Relaxed point defects in HfTa2N (P4/nmm)

Each is one defect in a periodic cell, named by the atoms that it adds and removes. Nearby atoms may have rearranged, and its site needn't be the most stable one. Unless it was free, the lattice is the bulk crystal's, which may come from another functional.

One interstitial O atom (Hf16N16OTa32), relaxed in r2SCAN with the lattice free:
65
Lattice="-6.5202 -6.5202 0 -6.525 6.525 0.0057 0.0024 6.5178 -11.3531" pbc="T T T"
N -7.305 2.416 -10.268
N -4.062 2.416 -10.25
N -10.566 5.676 -10.257
N -7.302 5.676 -10.284
N -4.058 5.688 -10.291
N -0.785 5.692 -10.25
N -4.046 8.932 -10.284
Hf -5.671 0.781 -10.165
Hf -8.938 4.049 -10.16
Hf -5.677 4.085 -10.178
Hf -2.455 7.308 -10.178
N -7.306 8.937 -10.179
Hf -2.422 4.053 -10.08
Hf -8.911 7.301 -10.108
Hf -5.671 10.542 -10.108
Hf -5.686 7.317 -9.938
Ta -7.305 -0.877 -8.086
Ta -10.584 2.418 -8.066
Ta -7.308 2.419 -8.106
Ta -4.013 2.415 -8.086
Ta -10.566 5.676 -8.082
Ta -7.307 5.695 -8.066
Ta -4.049 5.679 -8.07
Ta -7.328 8.959 -8.026
Ta -5.643 0.754 -6.555
Ta -8.967 0.753 -6.532
Ta -8.968 4.078 -6.539
Ta -5.643 4.077 -6.532
Ta -12.197 4.049 -6.407
Ta -2.42 4.051 -6.401
Ta -8.939 7.308 -6.407
Ta -5.682 7.313 -6.405
Ta -7.304 2.414 -5.148
Ta -7.3 -0.818 -4.81
Ta -4.043 -0.847 -4.779
Ta -10.548 2.415 -4.797
Ta -4.072 2.411 -4.81
Ta -0.783 2.413 -4.753
Ta -7.305 5.658 -4.797
Ta -4.05 5.68 -4.752
Ta -5.664 -2.471 -3.194
Ta -2.419 0.775 -3.194
Ta -5.76 0.871 -3.207
Ta -8.836 3.946 -3.174
Ta -2.416 4.046 -3.205
Ta -5.676 7.307 -3.191
Ta -8.834 0.886 -3.148
Ta -5.776 3.944 -3.148
N -7.294 2.404 -3.043
Hf -7.323 -0.878 -1.156
Hf -4.007 -0.883 -1.161
Hf -4.011 2.434 -1.156
Hf -7.299 -4.111 -1.12
Hf -10.573 -0.837 -1.093
Hf -10.589 2.418 -1.078
Hf -7.308 5.699 -1.078
N -8.942 -2.468 -1.004
N -5.674 -2.467 -1.012
N -12.195 0.785 -0.997
N -8.929 0.793 -0.982
N -2.423 0.784 -1.012
N -8.934 4.045 -0.967
N -5.683 4.039 -0.982
O -5.698 0.808 -0.901
Hf -7.366 2.476 -0.944
